Relaxed crystal structures

AgRuF7 (P21/m), relaxed in r2SCAN+rVV10:
{"group": "P2_1/m", "cell": {"a": 5.499, "b": 5.612, "c": 9.032, "beta": 109.75}, "sites": [["Ag", "2e", 0.0542, 0.25, 0.8538], ["Ru", "2e", 0.3801, 0.75, 0.7165], ["F", "2a", 0, 0, 0], ["F", "4f", 0.121, 0.5148, 0.7028], ["F", "4f", 0.6119, 0.5103, 0.7253], ["F", "2e", 0.4729, 0.75, 0.9362], ["F", "2e", 0.2752, 0.75, 0.5008]]}

PdRuF7 (Imma), relaxed in r2SCAN+rVV10:
{"group": "Imma", "cell": {"a": 7.398, "b": 11.11, "c": 6.317}, "sites": [["Pd", "4c", 0.25, 0.25, 0.25], ["Ru", "4b", 0, 0, 0.5], ["F", "4e", 0, 0.25, 0.1119], ["F", "8h", 0, 0.5003, 0.7918], ["F", "16j", 0.18, 0.379, 0.4976]]}

PdRuF7 (P21/m), relaxed in r2SCAN+rVV10:
{"group": "P2_1/m", "cell": {"a": 5.53, "b": 5.496, "c": 8.86, "beta": 106.82}, "sites": [["Pd", "2e", 0.0602, 0.25, 0.8571], ["Ru", "2e", 0.3731, 0.75, 0.7235], ["F", "2a", 0, 0, 0], ["F", "4f", 0.1112, 0.5052, 0.7081], ["F", "4f", 0.6025, 0.5063, 0.7338], ["F", "2e", 0.4415, 0.75, 0.9423], ["F", "2e", 0.2817, 0.75, 0.507]]}

PdRuF7 (Cccm), relaxed in r2SCAN+rVV10:
{"group": "Cccm", "cell": {"a": 10.954, "b": 6.348, "c": 7.98}, "sites": [["Pd", "4a", 0, 0, 0.25], ["Ru", "4e", 0.25, 0.25, 0], ["F", "4c", 0, 0, 0], ["F", "8l", 0.2518, 0.5399, 0], ["F", "16m", 0.1332, 0.2568, 0.176]]}

PdRuF7 (P21), relaxed in r2SCAN+rVV10:
{"group": "P2_1", "cell": {"a": 5.771, "b": 5.295, "c": 8.605, "beta": 110.33}, "sites": [["Pd", "2a", 0.2007, 0.25, 0.1366], ["Ru", "2a", 0.6489, 0.7273, 0.2791], ["F", "2a", 0.0874, 0.9391, 0.0052], ["F", "2a", 0.3454, 0.5575, 0.2745], ["F", "2a", 0.4828, 0.0446, 0.2875], ["F", "2a", 0.522, 0.726, 0.0484], ["F", "2a", 0.7522, 0.7306, 0.5069], ["F", "2a", 0.7988, 0.4226, 0.2815], ["F", "2a", 0.922, 0.9006, 0.2759]]}

AgRuF7 (P21), relaxed in r2SCAN+rVV10:
{"group": "P2_1", "cell": {"a": 5.437, "b": 5.531, "c": 8.604, "beta": 106.41}, "sites": [["Ag", "2a", 0.2008, 0.25, 0.1529], ["Ru", "2a", 0.6633, 0.7228, 0.2858], ["F", "2a", 0.0379, 0.9871, -0.0051], ["F", "2a", 0.3614, 0.5552, 0.2992], ["F", "2a", 0.4919, 0.0201, 0.3017], ["F", "2a", 0.5296, 0.7322, 0.0604], ["F", "2a", 0.7808, 0.7174, 0.5084], ["F", "2a", 0.8121, 0.4267, 0.274], ["F", "2a", 0.9481, 0.892, 0.2748]]}
